Relaxed surfaces of HfTi2N (C2/m)

Miller indices refer to the conventional cell with roughly a = 5.3 Å, b = 9.2 Å, c = 4.9 Å, beta = 90.5°. A slab's termination, or an adsorbate's site, needn't be the most stable one. Unless it was free, the lattice is the bulk crystal's, which may come from another functional.

A (13-1) slab (8 Hf, 8 N and 16 Ti atoms), relaxed in r2SCAN:
32
Lattice="7.1219 0 0 -1.4559 7.1484 0 0 0 22.6987" pbc="T T F"
N -0.014 4.318 7.699
N 1.892 6.673 7.743
Ti 3.944 6.791 7.749
Hf 0.122 2.139 7.75
Ti 1.993 4.623 7.768
Ti -0.146 6.375 7.945
Hf 3.172 1.682 7.993
Ti 5.103 4.212 8.127
Ti 0.175 4.133 9.899
N 3.324 1.638 10.141
Ti 5.399 1.936 10.061
Hf 1.98 6.562 10.069
Ti 3.173 3.763 10.168
N 5.234 4.063 10.169
Hf 5.121 6.278 10.34
Ti 1.275 1.579 10.448
Ti 3.526 1.519 12.251
Hf 5.345 3.967 12.359
N 5.232 6.183 12.529
Ti 0.172 6.483 12.53
Ti 6.523 1.161 12.638
N 1.476 1.459 12.558
Hf 1.364 3.684 12.63
Ti 3.169 6.113 12.8
Ti 5.363 6.034 14.572
Hf 1.628 1.415 14.706
Ti 3.491 3.871 14.754
Hf 4.678 0.959 14.948
Ti -0.6 3.455 14.95
Ti 1.351 5.622 14.931
N 1.452 3.573 14.955
N 3.359 5.928 15

A (13-1) slab with H added as an adsorbate (1 H, 8 Hf, 8 N and 16 Ti atoms), relaxed in r2SCAN with the first 16 atoms held:
33
Lattice="7.1219 0 0 -1.4559 7.1484 0 0 0 22.6987" pbc="T T F"
N -0.014 4.318 6.449
Hf 0.122 2.139 6.5
Ti 1.993 4.623 6.518
N 1.892 6.673 6.493
Ti 3.944 6.791 6.499
Hf 3.172 1.682 6.743
Ti -0.146 6.375 6.695
Ti 5.103 4.212 6.877
Ti 0.175 4.133 8.649
Ti 5.399 1.936 8.811
Hf 1.98 6.562 8.819
N 3.324 1.638 8.891
Ti 3.173 3.763 8.918
N 5.234 4.063 8.919
Hf 5.121 6.278 9.09
Ti 1.275 1.579 9.198
Ti 3.524 1.512 10.997
Hf 5.326 3.973 11.115
N 1.477 1.47 11.311
N 5.233 6.187 11.28
Ti 0.169 6.49 11.282
Ti 6.526 1.164 11.385
Hf 1.387 3.693 11.379
Ti 3.171 6.123 11.553
Ti 5.356 6.066 13.322
Hf 1.601 1.429 13.455
Ti 3.51 3.876 13.564
Hf 4.703 0.982 13.69
Ti -0.602 3.46 13.686
N 1.447 3.599 13.696
Ti 1.358 5.645 13.68
N 3.359 5.943 13.755
H 4.869 2.866 14.597

A (13-1) slab with H added as an adsorbate (1 H, 8 Hf, 8 N and 16 Ti atoms), relaxed in r2SCAN with the first 16 atoms held:
33
Lattice="7.1219 0 0 -1.4559 7.1484 0 0 0 22.6987" pbc="T T F"
N -0.014 4.318 6.449
Hf 0.122 2.139 6.5
Ti 1.993 4.623 6.518
N 1.892 6.673 6.493
Ti 3.944 6.791 6.499
Hf 3.172 1.682 6.743
Ti -0.146 6.375 6.695
Ti 5.103 4.212 6.877
Ti 0.175 4.133 8.649
Ti 5.399 1.936 8.811
Hf 1.98 6.562 8.819
N 3.324 1.638 8.891
Ti 3.173 3.763 8.918
N 5.234 4.063 8.919
Hf 5.121 6.278 9.09
Ti 1.275 1.579 9.198
Ti 3.532 1.52 11.008
Hf 5.348 3.962 11.105
N 1.471 1.455 11.31
N 5.231 6.179 11.276
Ti 0.174 6.478 11.281
Ti 6.522 1.155 11.382
Hf 1.359 3.682 11.377
Ti 3.164 6.109 11.556
Ti 5.352 6.018 13.307
Hf 1.643 1.407 13.45
Ti 3.488 3.846 13.478
Hf 4.689 0.943 13.719
Ti -0.608 3.459 13.708
N 1.439 3.566 13.689
Ti 1.367 5.619 13.697
N 3.38 5.896 13.749
H 2.904 0.282 14.591

A (13-1) slab with H added as an adsorbate (1 H, 8 Hf, 8 N and 16 Ti atoms), relaxed in r2SCAN with the first 16 atoms held:
33
Lattice="7.1219 0 0 -1.4559 7.1484 0 0 0 22.6987" pbc="T T F"
N -0.014 4.318 6.449
Hf 0.122 2.139 6.5
Ti 1.993 4.623 6.518
N 1.892 6.673 6.493
Ti 3.944 6.791 6.499
Hf 3.172 1.682 6.743
Ti -0.146 6.375 6.695
Ti 5.103 4.212 6.877
Ti 0.175 4.133 8.649
Ti 5.399 1.936 8.811
Hf 1.98 6.562 8.819
N 3.324 1.638 8.891
Ti 3.173 3.763 8.918
N 5.234 4.063 8.919
Hf 5.121 6.278 9.09
Ti 1.275 1.579 9.198
Ti 3.528 1.52 10.997
Hf 5.349 3.968 11.104
N 1.478 1.455 11.303
N 5.23 6.185 11.29
Ti 0.175 6.476 11.283
Ti 6.522 1.156 11.389
Hf 1.358 3.682 11.377
Ti 3.163 6.107 11.551
Ti 5.378 6.019 13.341
Hf 1.636 1.412 13.443
Ti 3.497 3.86 13.483
Hf 4.666 0.942 13.712
Ti -0.591 3.43 13.679
N 1.468 3.547 13.701
Ti 1.335 5.594 13.707
N 3.35 5.92 13.735
H -0.446 5.182 14.514

A (13-1) slab with N added as an adsorbate (8 Hf, 9 N and 16 Ti atoms), relaxed in r2SCAN with the first 16 atoms held:
33
Lattice="7.1219 0 0 -1.4559 7.1484 0 0 0 22.6987" pbc="T T F"
N -0.014 4.318 6.449
Hf 0.122 2.139 6.5
Ti 1.993 4.623 6.518
N 1.892 6.673 6.493
Ti 3.944 6.791 6.499
Hf 3.172 1.682 6.743
Ti -0.146 6.375 6.695
Ti 5.103 4.212 6.877
Ti 0.175 4.133 8.649
Ti 5.399 1.936 8.811
Hf 1.98 6.562 8.819
N 3.324 1.638 8.891
Ti 3.173 3.763 8.918
N 5.234 4.063 8.919
Hf 5.121 6.278 9.09
Ti 1.275 1.579 9.198
Ti 3.538 1.512 10.998
Hf 5.359 3.97 11.121
N 1.479 1.44 11.288
N 5.227 6.19 11.293
Ti 0.183 6.462 11.255
Ti 6.525 1.177 11.429
Hf 1.351 3.67 11.362
Ti 3.139 6.09 11.536
Ti 5.336 6.134 13.321
Hf 1.62 1.359 13.437
Ti 3.476 3.849 13.513
Ti -0.58 3.225 13.649
N 6.661 1.135 13.66
N 1.429 3.507 13.686
Ti 1.289 5.553 13.651
N 3.322 5.87 13.735
Hf 4.606 0.855 13.762

A (13-1) slab with N added as an adsorbate (8 Hf, 9 N and 16 Ti atoms), relaxed in r2SCAN with the first 16 atoms held:
33
Lattice="7.1219 0 0 -1.4559 7.1484 0 0 0 22.6987" pbc="T T F"
N -0.014 4.318 6.449
Hf 0.122 2.139 6.5
Ti 1.993 4.623 6.518
N 1.892 6.673 6.493
Ti 3.944 6.791 6.499
Hf 3.172 1.682 6.743
Ti -0.146 6.375 6.695
Ti 5.103 4.212 6.877
Ti 0.175 4.133 8.649
Ti 5.399 1.936 8.811
Hf 1.98 6.562 8.819
N 3.324 1.638 8.891
Ti 3.173 3.763 8.918
N 5.234 4.063 8.919
Hf 5.121 6.278 9.09
Ti 1.275 1.579 9.198
Ti 3.519 1.51 10.983
Hf 5.334 3.97 11.099
N 1.478 1.466 11.312
N 5.233 6.177 11.285
Ti 0.178 6.488 11.269
Ti 6.528 1.16 11.398
Hf 1.389 3.691 11.394
Ti 3.167 6.101 11.56
Ti 5.365 6.044 13.3
Hf 1.625 1.404 13.442
Hf 4.657 0.972 13.746
N 1.483 3.561 13.725
Ti 3.529 3.85 13.686
Ti 1.352 5.632 13.669
Ti -0.611 3.471 13.773
N 3.381 5.895 13.762
N 4.925 2.836 14.553
